Relaxed point defects in GeSeS (I212121)

Each is one defect in a periodic cell, named by the atoms that it adds and removes. Nearby atoms may have rearranged, and its site needn't be the most stable one. Unless it was free, the lattice is the bulk crystal's, which may come from another functional.

One S vacancy (Ge16S15Se16, charge +2), relaxed in r2SCAN+rVV10:
47
Lattice="-11.1979 0 0 0 -11.5419 0 -5.599 -5.7709 9.3568" pbc="T T T"
S -1.373 -8.699 0.008
S -9.795 -5.712 0.009
S -4.198 -5.705 0.004
S -1.366 -3.058 0.027
Ge -5.598 -10.067 1.113
Ge -5.607 -4.365 1.112
Ge -11.162 -4.372 1.168
Ge -11.668 -9.815 1.633
Se -1.391 -11.835 2.093
Se -7.105 -11.5 2.219
Se -4.197 -8.637 2.334
Se -7.057 -5.768 2.349
Se -4.202 -2.869 2.278
Se -12.595 -5.773 2.416
Se -9.695 -2.942 2.355
Se -9.812 -8.755 2.503
Ge -5.66 -12.95 3.42
Ge -5.625 -7.19 3.542
Ge -11.109 -13.077 3.578
Ge -11.15 -7.125 3.674
S -4.247 -11.58 4.523
S -12.656 -14.305 4.66
S -6.967 -14.272 4.659
S -9.818 -11.654 4.69
S -12.547 -8.544 4.725
S -7.008 -8.521 4.692
S -4.165 -5.886 4.653
S -9.74 -5.839 4.8
Ge -14.067 -12.872 5.676
Ge -8.362 -12.952 5.808
Ge -14.083 -7.3 5.791
Ge -8.338 -7.204 5.916
Se -4.191 -14.501 6.856
Se -12.622 -11.528 6.942
Se -9.793 -14.396 7.009
Se -6.932 -11.537 7.011
Se -4.316 -8.674 7.04
Se -9.793 -8.657 7.07
Se -6.894 -5.748 7.108
Se -12.606 -6.062 7.279
Ge -13.5 -15.552 7.68
Ge -8.394 -15.847 8.211
Ge -14.046 -10.128 8.203
Ge -8.386 -10.141 8.25
S -9.791 -17.16 9.35
S -12.585 -14.441 9.306
S -12.619 -8.824 9.329

One S vacancy (Ge16S15Se16, charge -2), relaxed in r2SCAN+rVV10:
47
Lattice="-11.1979 0 0 0 -11.5419 0 -5.599 -5.7709 9.3568" pbc="T T T"
S -9.791 -5.575 -0.001
S -4.184 -5.645 0.019
S -6.963 -2.997 0.026
S -1.555 -8.78 0.136
Ge -11.151 -10.376 0.814
Ge -5.591 -10.052 1.108
Ge -11.194 -4.268 1.153
Ge -5.585 -4.333 1.174
Se -9.79 -8.714 2.132
Se -7.017 -5.807 2.332
Se -9.832 -2.724 2.291
Se -7.032 -11.477 2.368
Se -4.14 -8.685 2.39
Se -12.571 -5.728 2.377
Se -4.173 -2.863 2.362
Se -1.537 -11.43 2.463
Ge -11.104 -7.311 3.415
Ge -11.344 -12.899 3.548
Ge -5.622 -12.952 3.556
Ge -5.57 -7.235 3.559
S -12.582 -8.556 4.562
S -9.748 -5.934 4.6
S -7.025 -14.296 4.659
S -4.197 -11.694 4.742
S -9.811 -11.639 4.655
S -6.976 -8.54 4.731
S -4.174 -5.902 4.676
S -12.581 -14.305 4.772
Ge -8.451 -12.987 5.799
Ge -8.368 -7.182 5.825
Ge -13.827 -7.15 5.776
Ge -14.075 -13.079 5.929
Se -12.434 -5.645 6.799
Se -9.886 -14.446 6.956
Se -6.996 -11.587 7.04
Se -12.611 -11.526 7.007
Se -9.822 -8.611 7.037
Se -6.971 -5.698 7.026
Se -15.339 -8.481 7.069
Se -15.406 -14.505 7.167
Ge -8.44 -15.806 8.249
Ge -8.404 -10.095 8.203
Ge -13.987 -10.042 8.202
Ge -14.056 -16.229 8.468
S -12.504 -14.596 9.226
S -7.001 -8.757 9.322
S -9.811 -17.198 9.352

One S vacancy (Ge16S15Se16, charge +1, atomic moments summing to 0.6 μB), loosely relaxed in r2SCAN+rVV10:
47
Lattice="-11.1979 0 0 0 -11.5419 0 -5.599 -5.7709 9.3568" pbc="T T T"
S -4.287 -11.385 0.005
S -4.176 -5.694 0.036
S -1.344 -3.024 0.001
S -7.206 -8.851 0.077
S -1.528 -8.623 0.199
Ge -5.704 -10.078 1.147
Ge -5.623 -4.379 1.126
Ge -11.113 -4.327 1.119
Se -1.319 -11.816 1.988
Ge -11.969 -9.592 2.051
Se -7.135 -11.561 2.289
Se -9.803 -8.723 2.349
Se -9.657 -2.9 2.319
Se -4.24 -2.895 2.319
Se -4.276 -8.676 2.381
Se -7.084 -5.769 2.354
Se -12.507 -5.722 2.412
Ge -11.119 -13.032 3.514
Ge -5.684 -12.978 3.489
Ge -5.661 -7.192 3.557
Ge -10.967 -7.066 3.579
S -12.492 -8.576 4.399
S -4.244 -11.603 4.534
S -12.639 -14.29 4.581
S -4.164 -5.915 4.633
S -6.986 -14.3 4.738
S -9.816 -11.652 4.677
S -7.025 -8.483 4.769
S -9.698 -5.771 4.83
Ge -14.103 -12.937 5.68
Ge -14.067 -7.354 5.719
Ge -8.4 -12.96 5.839
Ge -8.33 -7.14 5.983
Se -15.234 -14.605 6.889
Se -12.586 -11.591 6.908
Se -4.285 -8.815 6.898
Se -6.966 -11.528 7.025
Se -9.834 -14.383 7.067
Se -9.803 -8.595 7.124
Se -12.582 -6.258 7.168
Se -6.927 -5.681 7.216
Ge -13.004 -15.434 7.325
Ge -13.996 -10.174 8.149
Ge -8.397 -10.114 8.262
Ge -8.438 -15.794 8.352
S -15.389 -11.479 9.32
S -12.619 -8.853 9.314

One Se vacancy (Ge16S16Se15, charge +2), loosely relaxed in r2SCAN+rVV10:
47
Lattice="-11.1979 0 0 0 -11.5419 0 -5.599 -5.7709 9.3568" pbc="T T T"
S -7.34 -8.822 0.09
S -9.765 -5.565 0.081
S -4.217 -5.568 0.062
S -1.426 -2.932 0.063
Ge -5.191 -9.301 0.155
S -6.935 -2.867 0.175
Ge -11.21 -10.163 1.092
Ge -11.231 -4.283 1.2
Ge -5.611 -4.294 1.285
Se -4.115 -8.558 2.1
Se -1.478 -11.535 2.328
Se -9.796 -8.703 2.265
Se -7.09 -5.783 2.343
Se -1.456 -5.774 2.337
Se -9.797 -2.835 2.398
Se -4.087 -3.036 2.605
Ge -5.625 -7.271 3.42
Ge -11.24 -7.275 3.469
Ge -11.207 -12.899 3.566
Ge -5.182 -13.787 4.526
S -6.961 -8.697 4.523
S -7.342 -14.236 4.554
S -12.631 -8.621 4.613
S -9.78 -5.993 4.596
S -4.223 -5.996 4.629
S -9.853 -11.54 4.744
S -12.584 -14.169 4.794
S -4.329 -11.733 4.782
Ge -8.362 -7.361 5.664
Ge -14.009 -7.301 5.761
Ge -8.475 -12.822 5.919
Ge -13.856 -12.719 5.917
Se -6.876 -5.925 6.838
Se -4.228 -14.271 6.933
Se -12.561 -5.768 6.859
Se -9.815 -8.639 7.003
Se -9.829 -14.547 7.104
Se -15.4 -8.684 7.058
Se -6.972 -11.543 7.154
Se -12.452 -11.406 7.202
Ge -8.267 -16.116 8.103
Ge -14.063 -16.019 8.085
Ge -8.413 -10.024 8.284
Ge -13.939 -9.967 8.379
S -9.949 -17.118 9.218
S -6.997 -14.668 9.225
S -15.462 -5.742 9.252

One Se vacancy (Ge16S16Se15, charge -2), relaxed in r2SCAN+rVV10:
47
Lattice="-11.1979 0 0 0 -11.5419 0 -5.599 -5.7709 9.3568" pbc="T T T"
S -9.673 -11.382 0.041
S -9.763 -5.627 0.013
S -6.938 -2.991 0.022
S -4.238 -11.401 0.143
Ge -11.17 -10.119 1.117
Ge -11.193 -4.318 1.137
Ge -5.537 -4.324 1.194
Ge -5.891 -10.219 1.401
Se -4.196 -8.568 2.189
Se -1.405 -11.541 2.338
Se -9.766 -8.65 2.326
Se -7.023 -5.768 2.339
Se -1.434 -5.771 2.325
Se -9.752 -2.903 2.351
Se -4.21 -2.957 2.487
Ge -5.908 -12.848 3.299
Ge -11.162 -12.963 3.549
Ge -11.204 -7.218 3.527
Ge -5.541 -7.216 3.484
S -4.222 -11.675 4.542
S -9.659 -11.709 4.63
S -6.952 -8.559 4.635
S -9.77 -5.912 4.648
S -12.554 -14.253 4.72
S -12.603 -8.529 4.679
S -4.212 -5.878 4.71
S -6.922 -14.393 4.825
Ge -14.079 -12.917 5.739
Ge -8.357 -13.112 5.844
Ge -8.37 -7.254 5.783
Ge -13.993 -7.188 5.827
Se -4.252 -14.464 6.906
Se -6.965 -11.56 7.007
Se -12.588 -11.545 7.003
Se -9.817 -8.674 6.99
Se -15.405 -8.649 7.038
Se -12.566 -5.771 7.037
Se -7.012 -5.801 7.019
Se -9.861 -14.396 7.129
Ge -13.956 -15.75 8.199
Ge -13.949 -10.07 8.231
Ge -8.389 -10.121 8.2
Ge -8.492 -15.945 8.288
S -12.526 -14.469 9.231
S -6.962 -14.607 9.296
S -9.8 -11.428 9.325
S -6.995 -8.777 9.345

One Se vacancy (Ge16S16Se15, charge +1, atomic moments summing to 0.7 μB), loosely relaxed in r2SCAN+rVV10:
47
Lattice="-11.1979 0 0 0 -11.5419 0 -5.599 -5.7709 9.3568" pbc="T T T"
S -1.403 -3.058 0.007
S -4.186 -5.667 0.064
S -9.716 -5.634 0.135
Ge -5.172 -8.954 0.196
S -7.475 -8.833 0.157
S -6.886 -2.947 0.249
Ge -11.289 -10.078 1.02
Ge -11.238 -4.375 1.211
Ge -5.535 -4.377 1.326
Se -1.523 -11.51 2.237
Se -9.84 -8.704 2.271
Se -9.821 -2.849 2.334
Se -7.001 -5.865 2.403
Se -1.498 -5.828 2.362
Se -4.37 -8.969 2.474
Se -3.964 -3.097 2.568
Ge -11.203 -12.844 3.456
Ge -11.278 -7.316 3.513
Ge -5.59 -7.328 3.598
S -7.214 -14.137 4.297
Ge -5.063 -13.768 4.453
S -9.778 -11.501 4.549
S -9.864 -5.993 4.64
S -12.531 -14.123 4.734
S -4.23 -11.708 4.745
S -12.64 -8.653 4.692
S -7.054 -8.649 4.675
S -4.207 -5.995 4.764
Ge -8.423 -12.84 5.711
Ge -8.457 -7.312 5.776
Ge -13.81 -12.726 5.915
Ge -13.973 -7.305 5.851
Se -9.792 -14.461 6.783
Se -4.202 -14.297 6.845
Se -6.957 -5.874 6.889
Se -6.961 -11.54 7.009
Se -12.534 -5.789 6.975
Se -9.881 -8.657 7.094
Se -15.365 -8.696 7.153
Se -12.418 -11.46 7.256
Ge -8.337 -15.922 8.019
Ge -14.067 -16.018 8.142
Ge -8.423 -10.118 8.224
Ge -13.902 -10.017 8.437
S -9.965 -16.856 9.196
S -7.008 -14.522 9.157
S -15.587 -5.71 9.189

One Ge vacancy (Ge15S16Se16, charge -4), loosely relaxed in r2SCAN+rVV10:
47
Lattice="-11.1979 0 0 0 -11.5419 0 -5.599 -5.7709 9.3568" pbc="T T T"
S -9.81 -5.654 0.012
S -4.204 -5.663 0.035
S -7.009 -3 0.037
S -1.437 -8.756 0.054
S -9.662 -11.382 0.165
Ge -5.567 -10.081 1.076
Ge -11.217 -4.345 1.195
Ge -5.599 -4.322 1.174
Se -1.479 -11.606 2.17
Se -9.924 -8.742 2.216
Se -7.026 -11.519 2.291
Se -4.128 -8.675 2.345
Se -7.024 -5.815 2.33
Se -4.15 -2.832 2.299
Se -12.602 -5.749 2.44
Se -9.835 -2.908 2.406
Ge -11.409 -12.9 3.418
Ge -5.577 -12.908 3.52
Ge -11.033 -7.304 3.451
Ge -5.595 -7.277 3.546
S -9.809 -11.675 4.546
S -6.967 -14.269 4.624
S -7.021 -8.551 4.698
S -12.599 -8.504 4.652
S -4.227 -5.908 4.669
S -12.566 -14.311 4.807
S -4.207 -11.662 4.753
S -9.814 -5.873 4.773
Ge -8.493 -13.004 5.731
Ge -13.936 -7.18 5.806
Ge -8.38 -7.163 5.844
Ge -14.017 -13.039 5.88
Se -9.85 -14.535 6.839
Se -12.544 -5.661 6.875
Se -7.034 -11.607 6.988
Se -12.598 -11.487 7.015
Se -9.807 -8.691 7.002
Se -15.411 -8.574 7.064
Se -6.964 -5.814 7.12
Se -15.421 -14.39 7.174
Ge -14.034 -10.076 8.237
Ge -8.394 -10.136 8.212
Ge -14.026 -15.976 8.332
Ge -8.312 -15.704 8.277
S -9.821 -17.151 9.255
S -12.509 -14.531 9.269
S -6.991 -8.811 9.33

One Ge vacancy (Ge15S16Se16, charge -3, atomic moments summing to 0.6 μB), loosely relaxed in r2SCAN+rVV10:
47
Lattice="-11.1979 0 0 0 -11.5419 0 -5.599 -5.7709 9.3568" pbc="T T T"
S -9.579 -11.417 0.022
S -1.527 -8.795 0.01
S -1.405 -3.033 0.032
S -4.208 -5.667 0.074
S -9.808 -5.629 0.065
S -6.994 -2.987 0.073
Ge -5.579 -10.096 1.084
Ge -11.214 -4.323 1.246
Ge -5.604 -4.33 1.205
Se -12.319 -11.144 2.156
Se -10.124 -9.037 2.208
Se -7.032 -11.544 2.287
Se -4.143 -8.674 2.333
Se -12.599 -5.807 2.423
Se -7.032 -5.796 2.393
Se -4.17 -2.888 2.4
Se -9.837 -2.825 2.405
Ge -11.294 -12.72 3.433
Ge -11.149 -7.441 3.46
Ge -5.587 -12.896 3.55
Ge -5.608 -7.305 3.56
S -12.596 -14.151 4.622
S -9.721 -11.594 4.642
S -9.788 -6.029 4.603
S -6.959 -14.252 4.68
S -4.185 -11.582 4.685
S -12.662 -8.581 4.709
S -7.033 -8.629 4.672
S -4.251 -5.941 4.698
Ge -8.485 -13.022 5.798
Ge -14.019 -12.95 5.839
Ge -8.389 -7.256 5.817
Ge -13.949 -7.174 5.845
Se -12.5 -5.582 6.737
Se -9.902 -14.599 6.766
Se -9.832 -8.706 7.038
Se -15.378 -14.367 7.105
Se -7.038 -11.648 7.088
Se -12.59 -11.488 7.053
Se -15.407 -8.576 7.117
Se -7.016 -5.832 7.059
Ge -13.956 -15.942 8.245
Ge -8.397 -15.773 8.238
Ge -14.016 -10.066 8.28
Ge -8.408 -10.134 8.256
S -9.841 -17.204 9.288
S -12.51 -14.518 9.293

One interstitial S atom (Ge16S17Se16, charge -2), loosely relaxed in r2SCAN+rVV10:
49
Lattice="-11.1979 0 0 0 -11.5419 0 -5.599 -5.7709 9.3568" pbc="T T T"
S -9.806 -11.447 0.028
S -4.078 -11.325 0.047
S -1.329 -8.709 0.047
S -4.163 -5.66 0.005
S -6.945 -3.13 0.057
Ge -11.22 -4.326 0.975
Ge -5.584 -10.101 1.154
Ge -11.172 -10.081 1.339
Ge -5.595 -4.418 1.419
Se -7.63 -6.196 1.838
Se -3.984 -2.514 2.036
Se -9.488 -8.34 2.053
Se -1.588 -11.801 2.15
Se -9.784 -2.946 2.228
Se -1.384 -5.732 2.3
Se -6.994 -11.519 2.385
Se -4.329 -8.557 2.392
Ge -6.065 -7.138 3.231
Ge -11.297 -13.098 3.416
Ge -10.975 -7.091 3.382
Ge -5.454 -12.968 3.466
S -4.808 -5.362 3.852
S -12.409 -8.529 4.369
S -6.944 -14.324 4.527
S -9.866 -11.723 4.483
S -12.58 -14.43 4.691
S -4.181 -11.678 4.798
S -6.975 -8.442 4.808
S -9.79 -5.787 4.754
Ge -8.385 -12.987 5.624
S -4.318 -6.227 5.663
Ge -13.933 -13.053 5.82
Ge -13.585 -7.346 5.866
Ge -8.434 -7.156 5.89
Se -7.019 -11.464 6.777
Se -9.782 -14.374 6.933
Se -15.082 -8.826 6.91
Se -15.369 -14.49 7.009
Se -9.9 -8.605 7.042
Se -12.433 -11.741 7.08
Se -7.004 -5.743 7.127
Se -12.317 -5.848 7.15
Ge -8.48 -10.154 8.138
Ge -13.984 -16.028 8.177
Ge -8.352 -15.712 8.256
Ge -13.831 -10.25 8.269
S -15.558 -11.461 9.096
S -12.522 -14.664 9.206
S -7.005 -8.794 9.161

One interstitial S atom (Ge16S17Se16, charge -1, atomic moments summing to 0.6 μB), loosely relaxed in r2SCAN+rVV10:
49
Lattice="-11.1979 0 0 0 -11.5419 0 -5.599 -5.7709 9.3568" pbc="T T T"
S -6.964 -3.119 0.02
S -4.084 -11.378 0.074
Ge -11.22 -4.32 1.025
Ge -11.145 -10.097 1.083
Ge -5.587 -10.132 1.166
Ge -5.616 -4.411 1.313
Se -7.451 -6.112 1.783
Se -4.093 -2.545 2.051
Se -1.411 -11.573 2.246
Se -9.663 -8.593 2.186
Se -9.742 -2.923 2.226
Se -1.417 -5.746 2.3
Se -7.04 -11.5 2.406
Se -4.279 -8.608 2.375
Ge -5.974 -7.155 3.205
Ge -11.18 -13.032 3.434
Ge -11.097 -7.167 3.411
Ge -5.52 -12.96 3.492
S -4.742 -5.386 3.874
S -12.52 -8.554 4.459
S -12.575 -14.348 4.59
S -6.936 -14.322 4.616
S -9.792 -11.692 4.566
S -4.173 -11.655 4.738
S -6.969 -8.45 4.736
S -9.799 -5.842 4.656
Ge -8.359 -12.983 5.72
S -4.346 -6.179 5.713
Ge -13.92 -13.006 5.778
Ge -8.446 -7.184 5.824
Ge -13.658 -7.357 5.946
Se -6.981 -11.47 6.878
Se -15.331 -14.478 6.96
Se -9.82 -14.357 6.971
Se -15.176 -8.842 6.96
Se -9.887 -8.639 6.997
Se -12.439 -11.698 7.053
Se -7.045 -5.747 7.069
Se -12.302 -5.883 7.169
Ge -13.913 -15.976 8.129
Ge -8.415 -15.77 8.229
Ge -8.454 -10.117 8.168
Ge -13.878 -10.265 8.262
S -15.551 -11.481 9.181
S -7.008 -8.762 9.237
S -15.36 -17.229 9.301
S -12.517 -14.643 9.251
S -6.935 -14.492 9.32
S -9.774 -11.425 9.347

One interstitial Se atom (Ge16S16Se17, charge -2), loosely relaxed in r2SCAN+rVV10:
49
Lattice="-11.1979 0 0 0 -11.5419 0 -5.599 -5.7709 9.3568" pbc="T T T"
S -9.796 -11.46 0.013
S -4.089 -11.304 0.032
S -1.323 -8.706 0.004
S -6.94 -3.169 0.076
Ge -11.221 -4.348 0.982
Ge -11.173 -10.094 1.242
Ge -5.585 -10.074 1.152
Ge -5.58 -4.442 1.413
Se -7.582 -6.205 1.811
Se -3.973 -2.44 1.993
Se -9.579 -8.441 2.075
Se -1.564 -11.717 2.163
Se -9.768 -2.945 2.21
Se -1.407 -5.751 2.286
Se -6.996 -11.493 2.384
Se -4.335 -8.553 2.407
Ge -6.044 -7.094 3.26
Ge -11.28 -13.08 3.385
Ge -5.442 -12.941 3.449
Ge -11.034 -7.132 3.393
Se -4.707 -5.196 3.818
S -12.449 -8.542 4.436
S -6.943 -14.288 4.528
S -9.866 -11.718 4.476
S -12.581 -14.397 4.651
S -9.809 -5.813 4.718
S -4.172 -11.667 4.806
S -6.997 -8.444 4.792
Ge -8.381 -12.962 5.633
S -4.314 -6.3 5.75
Ge -13.929 -13.045 5.824
Ge -8.448 -7.162 5.873
Ge -13.608 -7.379 5.961
Se -7.006 -11.448 6.79
Se -9.804 -14.352 6.92
Se -15.353 -14.525 6.983
Se -15.098 -8.87 6.995
Se -9.91 -8.599 7.047
Se -12.408 -11.769 7.095
Se -7.023 -5.733 7.104
Se -12.283 -5.881 7.186
Ge -8.477 -10.14 8.133
Ge -13.953 -16.04 8.163
Ge -8.377 -15.706 8.224
Ge -13.826 -10.312 8.306
S -15.572 -11.505 9.119
S -12.547 -14.648 9.219
S -6.99 -8.799 9.166
S -9.764 -11.436 9.332

One interstitial Se atom (Ge16S16Se17, charge -1, atomic moments summing to 0.6 μB), loosely relaxed in r2SCAN+rVV10:
49
Lattice="-11.1979 0 0 0 -11.5419 0 -5.599 -5.7709 9.3568" pbc="T T T"
S -6.974 -3.15 0.009
S -4.086 -11.336 0.081
Ge -11.215 -4.345 1.019
Ge -11.147 -10.083 1.081
Ge -5.592 -10.091 1.178
Ge -5.611 -4.429 1.283
Se -7.416 -6.101 1.774
Se -4.112 -2.51 1.993
Se -1.412 -11.556 2.239
Se -9.674 -8.624 2.233
Se -9.744 -2.928 2.209
Se -1.421 -5.754 2.297
Se -7.043 -11.477 2.407
Se -4.271 -8.592 2.398
Ge -5.942 -7.107 3.237
Ge -11.186 -13.034 3.412
Ge -11.111 -7.172 3.424
Ge -5.531 -12.954 3.472
Se -4.648 -5.207 3.875
S -12.529 -8.551 4.484
S -6.946 -14.314 4.607
S -9.811 -11.687 4.551
S -9.807 -5.835 4.648
S -12.58 -2.821 4.553
S -4.173 -11.668 4.728
S -6.99 -8.432 4.72
Ge -8.37 -12.969 5.702
Ge -13.922 -13.03 5.756
Ge -8.45 -7.166 5.823
S -4.36 -6.268 5.805
Ge -13.657 -7.385 6.006
Se -6.987 -11.451 6.849
Se -15.32 -14.526 6.927
Se -9.824 -14.345 6.962
Se -15.168 -8.909 6.972
Se -9.886 -8.624 6.999
Se -12.442 -11.749 7.057
Se -7.049 -5.738 7.081
Se -12.288 -5.914 7.215
Ge -13.904 -15.992 8.138
Ge -8.413 -15.743 8.224
Ge -8.448 -10.108 8.154
Ge -13.88 -10.328 8.278
S -15.562 -11.532 9.191
S -7.001 -8.773 9.241
S -15.362 -17.225 9.325
S -12.537 -14.624 9.255
S -6.922 -14.473 9.312
S -9.776 -11.431 9.312

One interstitial Ge atom (Ge17S16Se16, charge +4), relaxed in r2SCAN+rVV10:
49
Lattice="-11.1979 0 0 0 -11.5419 0 -5.599 -5.7709 9.3568" pbc="T T T"
S -9.774 -11.442 0.03
S -4.177 -11.386 0.039
S -1.361 -8.755 0
S -7.01 -8.727 0.018
Ge -5.641 -4.463 0.9
Ge -11.157 -4.233 0.906
Ge -11.189 -10.107 1.131
Ge -5.603 -10.059 1.133
Se -1.405 -5.863 2.132
Se -4.188 -2.828 2.112
Se -7.039 -11.622 2.227
Se -1.458 -11.579 2.29
Se -9.746 -8.603 2.293
Se -4.154 -8.626 2.344
Se -7.072 -5.664 2.307
Se -9.731 -3.016 2.303
Ge -11.136 -13.007 3.348
Ge -5.663 -7.177 3.39
Ge -2.793 -4.341 3.448
Ge -5.687 -12.936 3.592
Ge -11.111 -7.282 3.64
S -7.005 -14.372 4.639
S -4.144 -11.692 4.584
S -12.656 -8.525 4.633
S -9.886 -11.753 4.664
S -6.907 -8.436 4.706
S -9.795 -5.837 4.674
S -4.144 -5.751 4.716
S -12.638 -2.908 4.689
Ge -8.407 -13.034 5.792
Ge -8.393 -7.165 5.839
Ge -14.137 -13.028 5.884
Ge -13.855 -7.176 5.924
Se -12.572 -11.596 6.891
Se -6.945 -11.535 6.877
Se -9.857 -8.652 6.938
Se -9.836 -14.434 7.019
Se -4.237 -8.58 6.955
Se -4.318 -14.492 7.052
Se -6.951 -5.781 7.063
Se -12.469 -5.697 7.067
Ge -14.007 -10.118 8.067
Ge -8.405 -10.121 8.06
Ge -8.386 -15.849 8.226
Ge -13.993 -15.858 8.268
S -9.744 -11.505 9.246
S -15.432 -11.438 9.202
S -12.572 -8.806 9.2
S -7.06 -8.743 9.251

One interstitial Ge atom (Ge17S16Se16, charge +2), relaxed in r2SCAN+rVV10:
49
Lattice="-11.1979 0 0 0 -11.5419 0 -5.599 -5.7709 9.3568" pbc="T T T"
S -9.752 -11.303 0.031
S -9.935 -5.838 0.002
S -4.241 -5.844 0
S -1.453 -3.122 0.037
S -3.954 -11.039 0.223
S -7.234 -3.365 0.191
Ge -11.163 -9.987 1.19
Ge -5.616 -9.85 1.224
Ge -5.608 -4.575 1.213
Ge -11.223 -4.424 1.185
Se -6.999 -11.611 2.07
Se -4.209 -2.84 2.079
Se -1.418 -11.49 2.292
Se -9.774 -2.907 2.268
Se -9.721 -8.642 2.478
Se -12.654 -5.787 2.47
Se -4.173 -8.639 2.588
Se -7.04 -5.813 2.577
Ge -11.193 -12.978 3.446
Ge -5.602 -12.997 3.452
Ge -11.189 -7.208 3.637
Ge -5.593 -7.201 3.793
S -12.599 -14.318 4.567
S -6.995 -14.315 4.58
S -9.784 -11.65 4.58
S -4.218 -11.667 4.569
S -12.569 -8.554 4.796
S -9.81 -5.862 4.8
S -7.017 -8.54 4.885
S -4.152 -5.865 4.874
Ge -13.998 -13.01 5.689
Ge -8.385 -12.957 5.712
Ge -13.977 -7.263 5.942
Ge -8.423 -7.164 5.957
Se -9.784 -14.415 6.927
Se -4.211 -14.42 6.944
Se -12.615 -11.534 6.898
Se -6.975 -11.53 6.952
Se -9.891 -8.719 7.094
Se -12.515 -5.707 7.085
Se -15.472 -8.629 7.154
Se -6.939 -5.827 7.196
Ge -8.219 -15.637 8.165
Ge -14.176 -10.322 8.155
Ge -13.979 -15.732 8.264
Ge -8.427 -10.243 8.277
Ge -11.175 -7.209 9.09
S -12.563 -14.36 9.34
S -6.836 -14.353 9.339

One interstitial Ge atom (Ge17S16Se16, charge +3, atomic moments summing to 0.7 μB), relaxed in r2SCAN+rVV10:
49
Lattice="-11.1979 0 0 0 -11.5419 0 -5.599 -5.7709 9.3568" pbc="T T T"
S -9.758 -11.326 0.027
S -1.302 -8.619 0.02
S -9.893 -5.798 0.013
S -1.448 -3.095 0.033
S -3.986 -11.102 0.231
S -7.189 -3.333 0.208
Ge -11.16 -10.002 1.193
Ge -5.629 -9.855 1.226
Ge -5.567 -4.585 1.218
Ge -11.226 -4.408 1.186
Se -6.996 -11.671 1.996
Se -4.207 -2.76 1.985
Se -1.413 -11.478 2.326
Se -9.786 -2.911 2.295
Se -1.459 -5.798 2.439
Se -9.725 -8.626 2.45
Se -4.178 -8.655 2.591
Se -7.021 -5.788 2.583
Ge -11.196 -12.978 3.474
Ge -5.602 -12.997 3.462
Ge -11.192 -7.205 3.623
Ge -5.596 -7.211 3.798
S -12.619 -14.321 4.578
S -6.989 -14.328 4.575
S -4.227 -11.662 4.574
S -9.776 -11.647 4.596
S -12.559 -8.57 4.781
S -9.823 -5.839 4.781
S -7.042 -8.547 4.874
S -4.14 -5.87 4.863
Ge -14.008 -13.006 5.709
Ge -8.378 -12.966 5.714
Ge -13.962 -7.277 5.922
Ge -8.438 -7.142 5.927
Se -9.777 -14.421 6.94
Se -12.615 -11.525 6.902
Se -6.984 -11.494 6.932
Se -4.21 -14.443 6.951
Se -9.918 -8.667 7.149
Se -12.486 -5.752 7.14
Se -15.464 -8.594 7.165
Se -6.939 -5.852 7.189
Ge -14.166 -10.287 8.142
Ge -8.227 -15.68 8.155
Ge -13.983 -15.739 8.283
Ge -8.42 -10.231 8.294
Ge -11.187 -7.213 9.093
S -12.553 -14.361 9.33
S -9.83 -11.627 9.344

One interstitial Ge atom (Ge17S16Se16, charge +1, atomic moments summing to 0.6 μB), loosely relaxed in r2SCAN+rVV10:
49
Lattice="-11.1979 0 0 0 -11.5419 0 -5.599 -5.7709 9.3568" pbc="T T T"
S -6.959 -8.582 0.011
S -9.943 -5.863 0.022
S -7.231 -3.352 0.092
S -1.424 -3.083 0.051
S -4.004 -11.001 0.348
Ge -11.177 -10.026 1.182
Ge -5.619 -4.53 1.167
Ge -11.221 -4.422 1.194
Ge -5.685 -9.808 1.501
Se -7.142 -11.925 1.965
Se -4.205 -2.932 2.188
Se -1.415 -11.518 2.314
Se -9.751 -2.904 2.259
Se -3.993 -8.33 2.44
Se -1.472 -5.823 2.434
Se -9.743 -8.655 2.453
Se -7.01 -5.785 2.558
Ge -5.701 -13.098 3.434
Ge -11.173 -12.995 3.462
Ge -11.198 -7.218 3.627
Ge -5.471 -7.117 3.747
S -12.614 -14.334 4.544
S -4.286 -11.712 4.493
S -9.787 -11.665 4.619
S -7.007 -14.382 4.714
S -9.792 -5.857 4.734
S -12.525 -8.561 4.845
S -6.927 -8.507 4.774
S -4.129 -5.823 4.999
Ge -14.043 -13.016 5.642
Ge -8.398 -12.979 5.766
Ge -8.368 -7.164 5.858
Ge -13.958 -7.285 5.978
Se -12.646 -11.554 6.842
Se -9.816 -14.385 7.021
Se -4.207 -14.426 6.951
Se -6.987 -11.51 6.957
Se -9.825 -8.672 7.021
Se -4.276 -8.665 7.142
Se -6.946 -5.794 7.129
Se -12.499 -5.714 7.137
Ge -8.293 -15.708 8.212
Ge -14.183 -10.367 8.153
Ge -13.953 -15.689 8.31
Ge -8.411 -10.17 8.26
Ge -11.181 -7.086 9.109
S -6.857 -14.407 9.324
S -9.837 -11.552 9.291
S -15.357 -17.08 9.356
